Relaxed structures from a DFT study of the etch step (*Si)2SiF2 + H2O(g) → (*Si)SiF2(OH) + *SiH (H2O breaking the Si-Si back bond; once the site has reacted with 1 F2) on Si(100)-(2×1), with one F on each dimer atom

They can include metastable forms, forms that only their symmetry keeps from distorting, and reference structures, such as a clean host or a free molecule. Many lattices were held, and may come from another functional. Learned potentials proposed many of the starting structures, and made any amorphous part.

A slab (10 F, 18 H, 1 O and 56 Si atoms), relaxed in r2SCAN+rVV10 with the first 32 atoms held:
85
Lattice="10.8715 0 0 0 10.8715 0 0 0 25" pbc="T T F"
H 0.806 0.806 6.004
H 6.24 0.804 6
H 1.912 1.912 6.004
H 7.35 1.914 6
H 3.523 3.523 6.004
H 8.957 3.522 6
H 4.63 4.63 6.004
H 10.068 4.632 6
H 0.804 6.24 6
H 6.241 6.241 6.004
H 1.914 7.35 6
H 7.348 7.348 6.004
H 3.522 8.957 6
H 8.959 8.959 6.004
H 4.632 10.068 6
H 10.066 10.066 6.004
Si 0 0 6.927
Si 5.436 0 6.927
Si 2.718 2.718 6.927
Si 8.154 2.718 6.927
Si 0 5.436 6.927
Si 5.436 5.436 6.927
Si 2.718 8.154 6.927
Si 8.154 8.154 6.927
Si 4.077 1.359 8.286
Si 9.513 1.359 8.286
Si 1.359 4.077 8.286
Si 6.795 4.077 8.286
Si 4.077 6.795 8.286
Si 9.513 6.795 8.286
Si 1.359 9.513 8.286
Si 6.795 9.513 8.286
Si 8.137 0.021 9.641
Si 5.459 2.707 9.643
Si 10.856 2.736 9.634
Si 2.701 5.459 9.644
Si 0.029 8.133 9.643
Si 5.422 8.154 9.643
Si 2.738 10.848 9.621
Si 8.145 5.428 9.662
Si 1.349 1.327 10.906
Si 4.063 4.068 10.938
Si 9.509 9.502 10.922
Si 9.531 4.096 11.046
Si 6.729 6.762 11.002
Si 4.087 9.517 11.026
Si 6.807 1.376 11.061
Si 1.386 6.813 11.074
Si 2.716 2.67 12.214
Si 8.15 8.143 12.247
Si 10.861 10.869 12.257
Si 8.181 2.748 12.437
Si 0.028 5.442 12.442
Si 5.337 5.395 12.381
Si 5.446 10.858 12.413
Si 2.747 8.204 12.452
Si 1.422 3.972 13.649
Si 9.597 1.348 13.72
Si 4.014 1.364 13.674
Si 6.785 4.144 13.745
Si 9.488 6.859 13.701
Si 6.914 9.523 13.695
Si 1.315 9.592 13.729
Si 4.147 6.873 13.817
H 2.538 4.636 14.368
Si 2.22 0.517 14.944
Si 0.527 2.24 14.932
Si 7.699 5.973 14.927
Si 6.051 7.745 14.913
Si 10.36 8.689 14.887
Si 8.694 10.422 14.914
Si 5.415 2.705 14.984
F 6.362 1.719 15.812
O 1.388 6.175 15.802
Si 2.931 6.691 15.82
F 4.537 3.513 16.037
F 2.876 8.234 16.232
F 0.125 2.648 16.429
F 8.1 5.594 16.434
H 0.796 6.631 16.419
F 5.724 8.122 16.439
F 10.658 8.305 16.436
F 2.62 0.19 16.459
F 8.363 10.719 16.451
F 3.756 5.952 16.942

A slab (10 F, 18 H, 1 O and 56 Si atoms), relaxed in r2SCAN+rVV10 with the first 32 atoms held:
85
Lattice="10.8715 0 0 0 10.8715 0 0 0 25" pbc="T T F"
H 0.806 0.806 6.004
H 6.24 0.804 6
H 1.912 1.912 6.004
H 7.35 1.914 6
H 3.523 3.523 6.004
H 8.957 3.522 6
H 4.63 4.63 6.004
H 10.068 4.632 6
H 0.804 6.24 6
H 6.241 6.241 6.004
H 1.914 7.35 6
H 7.348 7.348 6.004
H 3.522 8.957 6
H 8.959 8.959 6.004
H 4.632 10.068 6
H 10.066 10.066 6.004
Si 0 0 6.927
Si 5.436 0 6.927
Si 2.718 2.718 6.927
Si 8.154 2.718 6.927
Si 0 5.436 6.927
Si 5.436 5.436 6.927
Si 2.718 8.154 6.927
Si 8.154 8.154 6.927
Si 4.077 1.359 8.286
Si 9.513 1.359 8.286
Si 1.359 4.077 8.286
Si 6.795 4.077 8.286
Si 4.077 6.795 8.286
Si 9.513 6.795 8.286
Si 1.359 9.513 8.286
Si 6.795 9.513 8.286
Si 2.732 0 9.639
Si 8.129 0.018 9.643
Si 0.002 2.731 9.639
Si 5.452 2.696 9.644
Si 8.165 5.422 9.638
Si 2.696 5.453 9.645
Si 0.018 8.129 9.642
Si 5.422 8.166 9.64
Si 4.065 4.065 10.936
Si 6.781 6.781 10.95
Si 9.506 9.506 10.924
Si 1.382 1.379 10.965
Si 9.527 4.08 11.025
Si 4.081 9.528 11.03
Si 6.787 1.358 11.071
Si 1.359 6.789 11.072
Si 0 10.869 12.236
Si 2.743 2.742 12.333
Si 5.408 5.407 12.275
Si 8.147 8.147 12.261
Si 8.191 2.724 12.407
Si 2.726 8.19 12.414
Si 10.857 5.417 12.452
Si 5.414 10.863 12.458
Si 9.569 1.296 13.692
Si 6.806 4.148 13.679
Si 4.147 6.798 13.686
Si 9.467 6.854 13.725
Si 6.852 9.466 13.726
Si 1.3 9.572 13.699
Si 4.005 1.381 13.786
Si 1.368 4.002 13.772
Si 7.668 5.949 14.93
Si 5.952 7.663 14.931
Si 10.368 8.674 14.903
Si 8.673 10.367 14.903
Si 2.173 0.474 14.974
Si 0.451 2.184 14.98
Si 5.617 2.615 14.98
Si 2.608 5.598 14.969
F 6.678 1.505 15.446
F 1.522 6.668 15.465
F 3.28 5.091 16.325
F 10.722 2.551 16.418
F 5.181 3.297 16.352
F 8.034 5.534 16.436
F 5.539 8.028 16.439
F 2.52 10.761 16.434
F 10.661 8.401 16.456
F 8.401 10.657 16.456
O 2.578 2.506 16.902
H 3.178 3.233 17.103
H 2.666 1.872 17.62

A slab (10 F, 18 H, 1 O and 56 Si atoms), relaxed in r2SCAN+rVV10 with the first 32 atoms held:
85
Lattice="10.8715 0 0 0 10.8715 0 0 0 25" pbc="T T F"
H 0.806 0.806 6.004
H 6.24 0.804 6
H 1.912 1.912 6.004
H 7.35 1.914 6
H 3.523 3.523 6.004
H 8.957 3.522 6
H 4.63 4.63 6.004
H 10.068 4.632 6
H 0.804 6.24 6
H 6.241 6.241 6.004
H 1.914 7.35 6
H 7.348 7.348 6.004
H 3.522 8.957 6
H 8.959 8.959 6.004
H 4.632 10.068 6
H 10.066 10.066 6.004
Si 0 0 6.927
Si 5.436 0 6.927
Si 2.718 2.718 6.927
Si 8.154 2.718 6.927
Si 0 5.436 6.927
Si 5.436 5.436 6.927
Si 2.718 8.154 6.927
Si 8.154 8.154 6.927
Si 4.077 1.359 8.286
Si 9.513 1.359 8.286
Si 1.359 4.077 8.286
Si 6.795 4.077 8.286
Si 4.077 6.795 8.286
Si 9.513 6.795 8.286
Si 1.359 9.513 8.286
Si 6.795 9.513 8.286
Si 2.729 0 9.643
Si 8.136 0.018 9.643
Si 5.455 2.696 9.641
Si 10.866 2.731 9.64
Si 8.165 5.42 9.637
Si 2.694 5.458 9.644
Si 0.019 8.132 9.645
Si 5.422 8.16 9.637
Si 4.073 4.074 10.925
Si 6.785 6.78 10.947
Si 9.513 9.51 10.934
Si 1.378 1.386 10.969
Si 9.518 4.077 11.032
Si 4.074 9.511 11.026
Si 6.797 1.36 11.066
Si 1.355 6.792 11.075
Si 0.008 0.001 12.259
Si 2.731 2.775 12.316
Si 5.424 5.399 12.273
Si 8.146 8.147 12.26
Si 8.184 2.726 12.431
Si 10.846 5.421 12.447
Si 2.733 8.172 12.431
Si 5.425 10.848 12.424
Si 9.569 1.3 13.719
Si 4.009 1.371 13.704
Si 6.788 4.139 13.713
Si 4.164 6.765 13.691
Si 9.447 6.84 13.727
Si 6.851 9.47 13.719
Si 1.3 9.554 13.724
Si 1.366 4.04 13.776
Si 2.208 0.478 14.934
Si 0.492 2.188 14.946
Si 7.645 5.958 14.946
Si 5.943 7.674 14.923
Si 10.343 8.656 14.9
Si 8.661 10.367 14.918
Si 5.538 2.608 14.973
Si 2.585 5.633 15.005
F 1.659 6.907 15.334
F 6.604 1.55 15.537
F 4.879 3.258 16.261
O 10.799 5.219 16.253
F 2.606 0.1 16.441
F 3.086 5.131 16.42
F 5.527 8.044 16.428
F 0.071 2.484 16.474
F 7.938 5.579 16.479
F 10.603 8.284 16.451
F 8.371 10.656 16.467
H 10.783 6.072 16.706
H 10.467 4.575 16.89

A slab (10 F, 18 H, 1 O and 56 Si atoms), relaxed in r2SCAN+rVV10 with the first 32 atoms held:
85
Lattice="10.8715 0 0 0 10.8715 0 0 0 25" pbc="T T F"
H 0.806 0.806 6.004
H 6.24 0.804 6
H 1.912 1.912 6.004
H 7.35 1.914 6
H 3.523 3.523 6.004
H 8.957 3.522 6
H 4.63 4.63 6.004
H 10.068 4.632 6
H 0.804 6.24 6
H 6.241 6.241 6.004
H 1.914 7.35 6
H 7.348 7.348 6.004
H 3.522 8.957 6
H 8.959 8.959 6.004
H 4.632 10.068 6
H 10.066 10.066 6.004
Si 0 0 6.927
Si 5.436 0 6.927
Si 2.718 2.718 6.927
Si 8.154 2.718 6.927
Si 0 5.436 6.927
Si 5.436 5.436 6.927
Si 2.718 8.154 6.927
Si 8.154 8.154 6.927
Si 4.077 1.359 8.286
Si 9.513 1.359 8.286
Si 1.359 4.077 8.286
Si 6.795 4.077 8.286
Si 4.077 6.795 8.286
Si 9.513 6.795 8.286
Si 1.359 9.513 8.286
Si 6.795 9.513 8.286
Si 8.135 0.016 9.642
Si 0 2.731 9.644
Si 5.449 2.695 9.64
Si 8.175 5.417 9.62
Si 2.693 5.455 9.643
Si 0.02 8.127 9.644
Si 5.418 8.169 9.635
Si 2.726 0.005 9.661
Si 4.087 4.091 10.929
Si 6.826 6.807 10.909
Si 9.525 9.517 10.928
Si 1.392 1.419 11
Si 9.505 4.068 11.023
Si 4.056 9.492 11.048
Si 6.778 1.346 11.06
Si 1.342 6.772 11.078
Si 5.479 5.436 12.212
Si 0.017 0.001 12.256
Si 8.161 8.159 12.262
Si 8.165 2.711 12.41
Si 2.766 2.812 12.366
Si 10.814 5.412 12.447
Si 5.406 10.843 12.435
Si 2.709 8.131 12.455
Si 9.498 1.242 13.693
Si 4.011 1.37 13.74
Si 6.784 4.142 13.67
Si 4.201 6.744 13.652
Si 9.44 6.843 13.745
Si 6.817 9.439 13.718
Si 1.288 9.538 13.726
Si 1.286 4.002 13.789
H 3.558 5.654 14.432
Si 2.184 0.464 14.934
Si 0.413 2.113 14.886
Si 7.64 5.929 14.941
Si 5.935 7.639 14.933
Si 10.336 8.665 14.929
Si 8.61 10.335 14.917
Si 5.472 2.713 14.98
F 1.754 6.831 15.463
F 6.492 1.747 15.746
Si 1.431 5.293 15.74
F 4.697 3.538 16.097
O 10.781 5.355 16.292
F 0.039 2.513 16.415
F 5.518 8.032 16.43
F 2.562 0.116 16.452
F 7.953 5.477 16.45
F 10.644 8.4 16.478
F 8.311 10.681 16.451
H 10.409 4.587 16.741
F 2.438 4.789 16.841

A slab (10 F, 18 H, 1 O and 56 Si atoms), relaxed in r2SCAN+rVV10 with the first 32 atoms held:
85
Lattice="10.8715 0 0 0 10.8715 0 0 0 25" pbc="T T F"
H 0.806 0.806 6.004
H 6.24 0.804 6
H 1.912 1.912 6.004
H 7.35 1.914 6
H 3.523 3.523 6.004
H 8.957 3.522 6
H 4.63 4.63 6.004
H 10.068 4.632 6
H 0.804 6.24 6
H 6.241 6.241 6.004
H 1.914 7.35 6
H 7.348 7.348 6.004
H 3.522 8.957 6
H 8.959 8.959 6.004
H 4.632 10.068 6
H 10.066 10.066 6.004
Si 0 0 6.927
Si 5.436 0 6.927
Si 2.718 2.718 6.927
Si 8.154 2.718 6.927
Si 0 5.436 6.927
Si 5.436 5.436 6.927
Si 2.718 8.154 6.927
Si 8.154 8.154 6.927
Si 4.077 1.359 8.286
Si 9.513 1.359 8.286
Si 1.359 4.077 8.286
Si 6.795 4.077 8.286
Si 4.077 6.795 8.286
Si 9.513 6.795 8.286
Si 1.359 9.513 8.286
Si 6.795 9.513 8.286
Si 8.135 0.019 9.641
Si 0 2.728 9.646
Si 5.449 2.696 9.642
Si 8.176 5.415 9.62
Si 2.696 5.453 9.644
Si 0.02 8.127 9.643
Si 5.415 8.169 9.634
Si 2.725 0.007 9.664
Si 4.09 4.092 10.935
Si 6.825 6.805 10.903
Si 9.528 9.523 10.924
Si 1.392 1.42 11.008
Si 9.502 4.062 11.023
Si 4.055 9.491 11.049
Si 6.782 1.351 11.062
Si 1.34 6.768 11.073
Si 5.49 5.433 12.218
Si 8.156 8.168 12.245
Si 0.017 10.87 12.265
Si 8.168 2.709 12.425
Si 2.764 2.818 12.374
Si 10.815 5.405 12.439
Si 5.408 10.846 12.429
Si 2.705 8.126 12.451
Si 4.198 6.74 13.644
Si 9.509 1.245 13.708
Si 4.013 1.368 13.735
Si 6.789 4.14 13.694
Si 9.431 6.843 13.711
Si 6.817 9.444 13.709
Si 1.291 9.529 13.732
Si 1.278 4 13.8
H 3.564 5.644 14.422
Si 2.193 0.457 14.929
Si 0.424 2.106 14.92
Si 7.639 5.954 14.934
Si 5.924 7.649 14.918
Si 10.325 8.648 14.911
Si 8.61 10.332 14.916
Si 5.45 2.722 14.991
F 1.851 6.847 15.538
Si 1.426 5.316 15.732
F 6.447 1.77 15.8
F 4.637 3.566 16.068
O 10.724 5.298 16.115
F 2.584 0.1 16.443
F 5.514 8.04 16.418
F 0.091 2.419 16.46
F 7.982 5.607 16.468
F 10.596 8.298 16.46
F 8.299 10.661 16.452
F 2.333 4.785 16.906
H 10.367 5.731 16.898

A slab (10 F, 18 H, 1 O and 56 Si atoms), relaxed in r2SCAN+rVV10 with the first 32 atoms held:
85
Lattice="10.8715 0 0 0 10.8715 0 0 0 25" pbc="T T F"
H 0.806 0.806 6.004
H 6.24 0.804 6
H 1.912 1.912 6.004
H 7.35 1.914 6
H 3.523 3.523 6.004
H 8.958 3.522 6
H 4.63 4.63 6.004
H 10.068 4.632 6
H 0.804 6.24 6
H 6.241 6.241 6.004
H 7.348 7.348 6.004
H 1.914 7.35 6
H 3.522 8.958 6
H 8.959 8.959 6.004
H 4.632 10.068 6
H 10.066 10.066 6.004
Si 0 0 6.927
Si 5.436 0 6.927
Si 2.718 2.718 6.927
Si 8.154 2.718 6.927
Si 0 5.436 6.927
Si 5.436 5.436 6.927
Si 2.718 8.154 6.927
Si 8.154 8.154 6.927
Si 4.077 1.359 8.286
Si 9.513 1.359 8.286
Si 1.359 4.077 8.286
Si 6.795 4.077 8.286
Si 4.077 6.795 8.286
Si 9.513 6.795 8.286
Si 1.359 9.513 8.286
Si 6.795 9.513 8.286
Si 8.136 0.017 9.642
Si -0.001 2.731 9.645
Si 5.448 2.696 9.641
Si 8.175 5.416 9.62
Si 2.695 5.455 9.643
Si 0.021 8.127 9.644
Si 5.417 8.17 9.636
Si 2.725 0.006 9.663
Si 4.086 4.091 10.932
Si 6.825 6.805 10.908
Si 9.527 9.519 10.926
Si 1.39 1.418 11.002
Si 9.504 4.068 11.023
Si 6.78 1.349 11.06
Si 1.343 6.771 11.077
Si 4.055 9.492 11.05
Si 5.482 5.433 12.216
Si 0.016 0 12.259
Si 8.158 8.163 12.255
Si 8.168 2.708 12.417
Si 2.758 2.817 12.369
Si 10.816 5.41 12.443
Si 5.409 10.846 12.433
Si 2.708 8.13 12.457
Si 9.505 1.243 13.7
Si 4.007 1.371 13.735
Si 6.794 4.148 13.68
Si 4.206 6.746 13.652
Si 9.442 6.849 13.729
Si 6.82 9.444 13.715
Si 1.29 9.536 13.729
Si 1.277 4.002 13.796
H 3.572 5.657 14.443
Si 2.183 0.465 14.933
Si 0.412 2.115 14.911
Si 7.652 5.941 14.946
Si 5.939 7.646 14.928
Si 10.337 8.66 14.929
Si 8.613 10.335 14.919
Si 5.471 2.713 14.969
F 1.756 6.844 15.442
Si 1.478 5.295 15.749
F 6.462 1.759 15.779
F 4.685 3.552 16.098
F 10.832 5.318 16.217
F 2.581 0.114 16.446
F 0.055 2.462 16.437
F 5.515 8.032 16.424
F 8.296 10.676 16.45
F 7.976 5.527 16.457
F 10.632 8.364 16.474
H 3.238 4.407 16.854
O 2.361 4.786 16.982
